Relaxed surfaces of VFeSi2O6 (P21/c)

Miller indices refer to the conventional cell with roughly a = 9.8 Å, b = 9.1 Å, c = 5.3 Å, beta = 109.0°. A slab's termination, or an adsorbate's site, needn't be the most stable one. Unless it was free, the lattice is the bulk crystal's, which may come from another functional.

A (110) slab with CO added as an adsorbate (1 C, 8 Fe, 49 O, 16 Si and 8 V atoms), relaxed in r2SCAN+U with the first 21 atoms held:
82
Lattice="5.1978 0 0 -2.149 13.0089 0 0 0 27.1486" pbc="T T F"
O 1.892 8.637 5.989
O 0.129 2.111 6.11
V 0.827 3.911 6.544
V 2.568 10.418 6.545
O 1.808 5.885 6.601
O -1.704 12.425 6.741
Si 1.849 7.451 7.033
Si -0.014 0.923 7.147
O -0.891 9.791 7.343
O 2.501 3.253 7.447
O 3.617 0.816 7.728
Fe -0.212 11.617 7.726
Fe 3.227 5.116 7.795
O 3.268 7.417 7.942
O 0.672 7.722 8.176
O -0.136 4.472 8.305
Si -0.761 8.507 8.315
O 1.581 10.784 8.28
Si 2.57 1.933 8.361
O 1.032 1.281 8.452
O 1.993 5.361 9.688
O 3.107 2.247 9.849
Si 0.423 4.793 9.776
Si 1.64 11.187 9.833
O -0.804 8.912 9.875
O 0.222 12.023 9.928
O 2.842 12.241 10.152
O -0.606 5.967 10.35
Fe 4.867 1.634 10.509
Fe 0.806 8.058 10.676
O 0.428 3.596 10.867
Si 3.034 5.843 10.911
O 1.689 10.006 10.933
Si -0.964 12.293 11.033
O 2.51 7.277 11.376
O 1.219 0.798 11.542
V 2.175 2.666 11.703
V 3.447 9.16 11.744
O 3.02 4.661 12.015
O -0.917 11.12 12.137
O 3.956 1.886 12.511
O 0.009 8.345 12.635
V -0.412 3.849 12.899
V 0.861 10.34 12.942
O 1.824 12.206 13.104
O 0.516 5.734 13.278
Si 4.007 0.711 13.611
O 1.348 3.003 13.71
Si -0.007 7.168 13.745
O 2.605 9.413 13.769
Fe 2.222 4.953 13.972
Fe -1.819 11.368 14.145
O 3.631 7.043 14.302
O 0.203 0.765 14.491
O 2.821 0.984 14.715
Si 1.403 1.82 14.809
O 3.838 4.096 14.769
O -0.061 10.73 14.812
Si 2.593 8.216 14.855
O 1.033 7.652 14.963
O 2.035 11.732 16.153
Si 3.783 4.5 16.327
O 3.16 8.564 16.322
Si 0.508 11.057 16.287
O 1.466 2.222 16.362
O 2.344 5.282 16.449
O -0.263 5.605 16.711
Fe 3.261 1.384 16.909
Fe -0.271 7.922 16.948
O -0.546 12.169 16.923
O 0.644 9.746 17.213
O 3.923 3.218 17.3
Si 3.071 12.077 17.47
Si 1.171 5.565 17.59
O 4.764 0.575 17.882
O 1.226 7.139 18.008
V 0.471 2.597 18.09
V 2.304 9.016 18.111
O 2.891 10.878 18.484
O 1.136 4.387 18.643
C 3.702 8.305 19.452
O -0.827 8.014 20.327

A (110) slab with CO added as an adsorbate (1 C, 8 Fe, 49 O, 16 Si and 8 V atoms), relaxed in r2SCAN+U with the first 21 atoms held:
82
Lattice="5.1978 0 0 -2.149 13.0089 0 0 0 27.1486" pbc="T T F"
O 1.892 8.637 5.989
O 0.129 2.111 6.11
V 0.827 3.911 6.544
V 2.568 10.418 6.545
O 1.808 5.885 6.601
O -1.704 12.425 6.741
Si 1.849 7.451 7.033
Si -0.014 0.923 7.147
O -0.891 9.791 7.343
O 2.501 3.253 7.447
O 3.617 0.816 7.728
Fe -0.212 11.617 7.726
Fe 3.227 5.116 7.795
O 3.268 7.417 7.942
O 0.672 7.722 8.176
O -0.136 4.472 8.305
Si -0.761 8.507 8.315
O 1.581 10.784 8.28
Si 2.57 1.933 8.361
O 1.032 1.281 8.452
O 1.993 5.361 9.688
O 3.106 2.247 9.849
Si 0.424 4.792 9.776
Si 1.64 11.188 9.833
O -0.803 8.912 9.875
O 0.222 12.024 9.927
O 2.841 12.243 10.15
O -0.606 5.966 10.351
Fe 4.861 1.633 10.517
Fe 0.81 8.059 10.67
O 0.428 3.595 10.865
Si 3.034 5.842 10.912
O 1.69 10.008 10.934
Si -0.964 12.294 11.031
O 2.511 7.277 11.374
O 1.217 0.798 11.544
V 2.173 2.667 11.703
V 3.448 9.157 11.745
O 3.02 4.661 12.015
O -0.919 11.119 12.132
O 3.95 1.887 12.517
O 0.017 8.343 12.63
V -0.413 3.846 12.896
V 0.86 10.341 12.941
O 1.81 12.214 13.104
O 0.532 5.725 13.273
Si 3.986 0.717 13.625
O 1.342 3.004 13.711
Si 0.006 7.16 13.732
O 2.608 9.409 13.774
Fe 2.236 4.945 13.982
Fe -1.841 11.372 14.126
O 3.646 7.038 14.292
O 0.18 0.77 14.507
O 2.797 0.979 14.72
Si 1.39 1.817 14.8
O 3.841 4.067 14.766
O -0.085 10.757 14.795
Si 2.618 8.213 14.865
O 1.049 7.645 14.954
O 2.009 11.695 16.168
Si 3.839 4.469 16.329
O 3.176 8.534 16.338
Si 0.462 11.07 16.276
O 1.43 2.236 16.359
O 2.407 5.258 16.487
O -0.195 5.588 16.64
Fe -0.184 7.881 16.84
O -0.576 12.205 16.917
Fe 3.063 1.348 17.085
O 0.52 9.755 17.201
O 4.03 3.2 17.303
Si 3.036 12.085 17.471
Si 1.196 5.543 17.585
O 4.709 0.59 17.849
O 1.235 7.106 18.032
V 0.527 2.512 18.111
V 2.203 9.098 18.091
O 2.894 10.909 18.521
O 1.096 4.346 18.612
C 1.908 1.715 19.411
O 2.545 1.349 20.286

A (110) slab with H2O added as an adsorbate (8 Fe, 2 H, 49 O, 16 Si and 8 V atoms), relaxed in r2SCAN+U with the first 21 atoms held:
83
Lattice="5.1978 0 0 -2.149 13.0089 0 0 0 27.1486" pbc="T T F"
O 1.892 8.637 5.989
O 0.129 2.111 6.11
V 0.827 3.911 6.544
V 2.568 10.418 6.545
O 1.808 5.885 6.601
O -1.704 12.425 6.741
Si 1.849 7.451 7.033
Si -0.014 0.923 7.147
O -0.891 9.791 7.343
O 2.501 3.253 7.447
O 3.617 0.816 7.728
Fe -0.212 11.617 7.726
Fe 3.227 5.116 7.795
O 3.268 7.417 7.942
O 0.672 7.722 8.176
O -0.136 4.472 8.305
Si -0.761 8.507 8.315
O 1.581 10.784 8.28
Si 2.57 1.933 8.361
O 1.032 1.281 8.452
O 1.993 5.361 9.688
O 3.108 2.248 9.848
Si 0.423 4.797 9.775
Si 1.637 11.189 9.832
O -0.808 8.912 9.875
O 0.219 12.026 9.925
O 2.837 12.248 10.149
O -0.607 5.972 10.346
Fe 4.87 1.641 10.507
Fe 0.793 8.061 10.695
O 0.428 3.603 10.871
Si 3.035 5.848 10.908
O 1.684 10.009 10.932
Si -0.968 12.296 11.029
O 2.503 7.277 11.374
O 1.219 0.801 11.542
V 2.178 2.674 11.7
V 3.437 9.154 11.749
O 3.031 4.667 12.014
O -0.93 11.119 12.127
O 3.96 1.906 12.512
O -0.01 8.343 12.65
V -0.396 3.871 12.906
V 0.846 10.335 12.935
O 1.806 12.217 13.095
O 0.526 5.742 13.279
Si 4.004 0.72 13.602
O 1.371 3.03 13.713
Si -0.021 7.169 13.768
O 2.577 9.389 13.762
Fe 2.264 5.001 13.96
Fe -1.866 11.336 14.121
O 3.61 7.026 14.311
O 0.194 0.784 14.487
O 2.82 0.999 14.711
Si 1.399 1.832 14.793
O 3.902 4.183 14.807
O -0.101 10.743 14.774
Si 2.568 8.207 14.878
O 1.016 7.627 14.98
O 1.968 11.689 16.168
O 1.462 2.238 16.348
O 3.083 8.557 16.342
Si 0.428 11.037 16.265
Si 3.846 4.539 16.371
O 2.392 5.278 16.533
Fe 3.253 1.427 16.874
O -0.202 5.647 16.869
O -0.624 12.151 16.896
Fe -0.339 7.953 17.202
O 0.52 9.719 17.18
O 3.969 3.236 17.31
Si 3.006 12.059 17.466
Si 1.23 5.386 17.689
O 4.7 0.564 17.851
V 0.449 2.45 18.083
V 2.248 9.111 18.14
O 1.444 6.875 18.393
O 2.839 10.944 18.566
O 1.2 4.184 18.694
H 2.367 6.975 18.804
O 3.737 7.774 18.891
H -0.962 7.851 19.707

A (110) slab with H2O added as an adsorbate (8 Fe, 2 H, 49 O, 16 Si and 8 V atoms), relaxed in r2SCAN+U with the first 21 atoms held:
83
Lattice="5.1978 0 0 -2.149 13.0089 0 0 0 27.1486" pbc="T T F"
O 1.892 8.637 5.989
O 0.129 2.111 6.11
V 0.827 3.911 6.544
V 2.568 10.418 6.545
O 1.808 5.885 6.601
O -1.704 12.425 6.741
Si 1.849 7.451 7.033
Si -0.014 0.923 7.147
O -0.891 9.791 7.343
O 2.501 3.253 7.447
O 3.617 0.816 7.728
Fe -0.212 11.617 7.726
Fe 3.227 5.116 7.795
O 3.268 7.417 7.942
O 0.672 7.722 8.176
O -0.136 4.472 8.305
Si -0.761 8.507 8.315
O 1.581 10.784 8.28
Si 2.57 1.933 8.361
O 1.032 1.281 8.452
O 1.993 5.361 9.688
O 3.107 2.247 9.848
Si 0.423 4.793 9.776
Si 1.641 11.187 9.833
O -0.803 8.912 9.875
O 0.224 12.024 9.927
O 2.844 12.241 10.149
O -0.607 5.967 10.35
Fe 4.866 1.635 10.509
Fe 0.811 8.059 10.671
O 0.427 3.596 10.865
Si 3.034 5.842 10.913
O 1.69 10.008 10.936
Si -0.962 12.294 11.03
O 2.511 7.277 11.375
O 1.219 0.797 11.543
V 2.173 2.668 11.701
V 3.448 9.157 11.747
O 3.02 4.662 12.017
O -0.917 11.119 12.132
O 3.953 1.888 12.508
O 0.017 8.345 12.631
V -0.41 3.85 12.898
V 0.859 10.339 12.947
O 1.815 12.207 13.1
O 0.533 5.728 13.275
Si 3.993 0.713 13.608
O 1.346 3.001 13.705
Si 0.007 7.163 13.735
O 2.609 9.412 13.779
Fe 2.235 4.945 13.987
Fe -1.83 11.376 14.123
O 3.648 7.042 14.299
O 0.183 0.765 14.495
O 2.803 0.978 14.707
Si 1.387 1.82 14.805
O 3.853 4.091 14.773
O -0.084 10.761 14.804
Si 2.617 8.215 14.871
O 1.048 7.647 14.958
O 1.952 11.741 16.228
Si 3.835 4.493 16.337
O 3.173 8.538 16.343
Si 0.423 11.073 16.302
O 1.449 2.224 16.354
O 2.409 5.298 16.48
O -0.187 5.585 16.694
Fe -0.187 7.874 16.848
Fe 3.221 1.399 16.899
O -0.64 12.175 16.931
O 0.504 9.75 17.214
O 3.977 3.23 17.32
Si 2.999 12.083 17.528
Si 1.223 5.557 17.614
O 4.685 0.579 17.954
O 1.242 7.125 18.048
V 2.195 9.098 18.097
V 0.519 2.528 18.156
O 2.859 10.901 18.574
O 1.202 4.385 18.675
O 2.172 2.081 19.508
H 2.543 2.981 19.467
H 2.889 1.438 19.566

A (110) slab with H2O added as an adsorbate (8 Fe, 2 H, 49 O, 16 Si and 8 V atoms), relaxed in r2SCAN+U with the first 21 atoms held:
83
Lattice="5.1978 0 0 -2.149 13.0089 0 0 0 27.1486" pbc="T T F"
O 1.892 8.637 5.989
O 0.129 2.111 6.11
V 0.827 3.911 6.544
V 2.568 10.418 6.545
O 1.808 5.885 6.601
O -1.704 12.425 6.741
Si 1.849 7.451 7.033
Si -0.014 0.923 7.147
O -0.891 9.791 7.343
O 2.501 3.253 7.447
O 3.617 0.816 7.728
Fe -0.212 11.617 7.726
Fe 3.227 5.116 7.795
O 3.268 7.417 7.942
O 0.672 7.722 8.176
O -0.136 4.472 8.305
Si -0.761 8.507 8.315
O 1.581 10.784 8.28
Si 2.57 1.933 8.361
O 1.032 1.281 8.452
O 1.993 5.361 9.688
O 3.106 2.247 9.849
Si 0.423 4.793 9.777
Si 1.64 11.189 9.832
O -0.803 8.914 9.874
O 0.222 12.025 9.928
O 2.842 12.243 10.153
O -0.606 5.968 10.348
Fe 4.865 1.636 10.513
Fe 0.812 8.062 10.67
O 0.426 3.598 10.871
Si 3.035 5.844 10.909
O 1.69 10.009 10.933
Si -0.963 12.294 11.034
O 2.512 7.279 11.372
O 1.218 0.799 11.543
V 2.174 2.667 11.704
V 3.45 9.162 11.743
O 3.022 4.662 12.012
O -0.914 11.123 12.138
O 3.955 1.888 12.515
O 0.015 8.349 12.629
V -0.418 3.85 12.906
V 0.866 10.344 12.944
O 1.83 12.208 13.115
O 0.521 5.73 13.265
Si 4.01 0.714 13.619
O 1.346 3.006 13.711
Si -0.007 7.164 13.728
O 2.61 9.411 13.765
Fe 2.225 4.957 13.963
Fe -1.813 11.366 14.151
O 3.628 7.031 14.272
O 0.204 0.772 14.499
O 2.823 0.992 14.722
Si 1.404 1.828 14.814
O 3.822 4.112 14.784
Si 2.605 8.21 14.85
O -0.047 10.751 14.816
O 1.034 7.647 14.952
O 2.057 11.724 16.181
Si 3.787 4.515 16.346
O 3.17 8.531 16.313
Si 0.513 11.083 16.294
O 1.464 2.241 16.364
O 2.368 5.318 16.517
O -0.231 5.599 16.706
Fe 3.256 1.389 16.918
Fe -0.192 7.947 16.855
O -0.524 12.225 16.911
O 0.586 9.79 17.243
O 3.922 3.224 17.31
Si 3.101 12.091 17.487
Si 1.168 5.562 17.637
O 4.763 0.582 17.893
V 0.466 2.591 18.095
O 1.178 7.124 18.112
V 2.294 9.032 18.129
O 2.998 10.899 18.521
O 1.118 4.374 18.679
O -1.132 8.552 19.319
H -0.732 9.436 19.251
H -0.418 7.894 19.356

A (110) slab with H2O added as an adsorbate (8 Fe, 2 H, 49 O, 16 Si and 8 V atoms), relaxed in r2SCAN+U with the first 21 atoms held:
83
Lattice="5.1978 0 0 -2.149 13.0089 0 0 0 27.1486" pbc="T T F"
O 1.892 8.637 5.989
O 0.129 2.111 6.11
V 0.827 3.911 6.544
V 2.568 10.418 6.545
O 1.808 5.885 6.601
O -1.704 12.425 6.741
Si 1.849 7.451 7.033
Si -0.014 0.923 7.147
O -0.891 9.791 7.343
O 2.501 3.253 7.447
O 3.617 0.816 7.728
Fe -0.212 11.617 7.726
Fe 3.227 5.116 7.795
O 3.268 7.417 7.942
O 0.672 7.722 8.176
O -0.136 4.472 8.305
Si -0.761 8.507 8.315
O 1.581 10.784 8.28
Si 2.57 1.933 8.361
O 1.032 1.281 8.452
O 1.993 5.361 9.688
O 3.105 2.247 9.85
Si 0.424 4.791 9.776
Si 1.64 11.188 9.832
O -0.803 8.912 9.875
O 0.222 12.024 9.926
O 2.841 12.242 10.15
O -0.605 5.967 10.349
Fe 4.86 1.635 10.518
Fe 0.813 8.06 10.668
O 0.429 3.595 10.866
Si 3.036 5.842 10.91
O 1.689 10.009 10.936
Si -0.964 12.296 11.03
O 2.513 7.277 11.375
O 1.218 0.799 11.54
V 2.174 2.664 11.708
V 3.447 9.16 11.745
O 3.023 4.659 12.011
O -0.919 11.121 12.132
O 3.954 1.889 12.52
O 0.018 8.351 12.629
V -0.409 3.847 12.897
V 0.859 10.346 12.945
O 1.807 12.212 13.106
O 0.526 5.735 13.262
Si 3.994 0.716 13.627
O 1.343 2.996 13.719
Si 0.004 7.168 13.728
O 2.607 9.415 13.779
Fe 2.219 4.942 13.963
Fe -1.832 11.383 14.124
O 3.648 7.047 14.296
O 0.204 0.747 14.485
O 2.817 0.988 14.73
Si 1.399 1.809 14.817
O 3.842 4.121 14.758
O -0.081 10.762 14.808
Si 2.614 8.216 14.866
O 1.045 7.647 14.956
O 2.007 11.693 16.201
Si 3.799 4.503 16.32
O 3.169 8.532 16.342
Si 0.458 11.073 16.292
O 1.408 2.211 16.37
O 2.371 5.306 16.469
O -0.223 5.59 16.711
Fe -0.189 7.885 16.839
O -0.583 12.195 16.944
Fe 3.068 1.36 17.13
O 0.514 9.754 17.216
O 3.905 3.246 17.301
Si 3.035 12.075 17.502
Si 1.196 5.561 17.607
O 4.698 0.558 17.924
V 0.396 2.531 18.106
O 1.226 7.123 18.058
V 2.204 9.101 18.09
O 2.901 10.895 18.555
O 1.173 4.375 18.669
O 2.276 2.136 19.219
H 2.285 3.133 19.258
H 2.292 1.762 20.104

A (110) slab (8 Fe, 48 O, 16 Si and 8 V atoms), relaxed in r2SCAN+U with the first 21 atoms held:
80
Lattice="5.1978 0 0 -2.149 13.0089 0 0 0 27.1486" pbc="T T F"
O 1.892 8.637 5.989
O 0.129 2.111 6.11
V 0.827 3.911 6.544
V 2.568 10.418 6.545
O 1.808 5.885 6.601
O -1.704 12.425 6.741
Si 1.849 7.451 7.033
Si -0.014 0.923 7.147
O -0.891 9.791 7.343
O 2.501 3.253 7.447
O 3.617 0.816 7.728
Fe -0.212 11.617 7.726
Fe 3.227 5.116 7.795
O 3.268 7.417 7.942
O 0.672 7.722 8.176
O -0.136 4.472 8.305
Si -0.761 8.507 8.315
O 1.581 10.784 8.28
Si 2.57 1.933 8.361
O 1.032 1.281 8.452
O 1.993 5.361 9.688
O 3.106 2.246 9.849
Si 0.423 4.792 9.776
Si 1.642 11.188 9.832
O -0.803 8.912 9.875
O 0.224 12.025 9.928
O 2.844 12.242 10.15
O -0.606 5.966 10.35
Fe 4.865 1.634 10.511
Fe 0.812 8.059 10.67
O 0.428 3.595 10.866
Si 3.035 5.842 10.912
O 1.693 10.007 10.933
Si -0.963 12.294 11.032
O 2.512 7.277 11.376
O 1.218 0.798 11.543
V 2.173 2.666 11.704
V 3.449 9.158 11.747
O 3.021 4.661 12.015
O -0.915 11.119 12.133
O 3.953 1.888 12.513
O 0.018 8.346 12.63
V -0.411 3.849 12.898
V 0.865 10.34 12.94
O 1.822 12.209 13.103
O 0.525 5.73 13.27
Si 4 0.713 13.614
O 1.345 3 13.712
Si 0.004 7.165 13.734
O 2.611 9.411 13.778
Fe 2.226 4.947 13.974
Fe -1.825 11.372 14.134
O 3.645 7.041 14.297
O 0.192 0.768 14.498
O 2.812 0.98 14.717
Si 1.396 1.82 14.813
O 3.84 4.095 14.771
O -0.067 10.757 14.796
Si 2.614 8.215 14.869
O 1.046 7.644 14.956
O 2.005 11.723 16.194
Si 3.8 4.499 16.331
O 3.173 8.536 16.341
Si 0.468 11.069 16.285
O 1.462 2.226 16.365
O 2.371 5.288 16.475
O -0.226 5.587 16.701
Fe -0.194 7.884 16.85
Fe 3.253 1.389 16.914
O -0.58 12.185 16.917
O 0.538 9.748 17.197
O 3.932 3.215 17.302
Si 3.052 12.082 17.498
Si 1.191 5.555 17.615
O 4.745 0.582 17.901
O 1.228 7.122 18.045
V 0.472 2.588 18.1
V 2.212 9.097 18.103
O 2.906 10.897 18.539
O 1.147 4.37 18.659
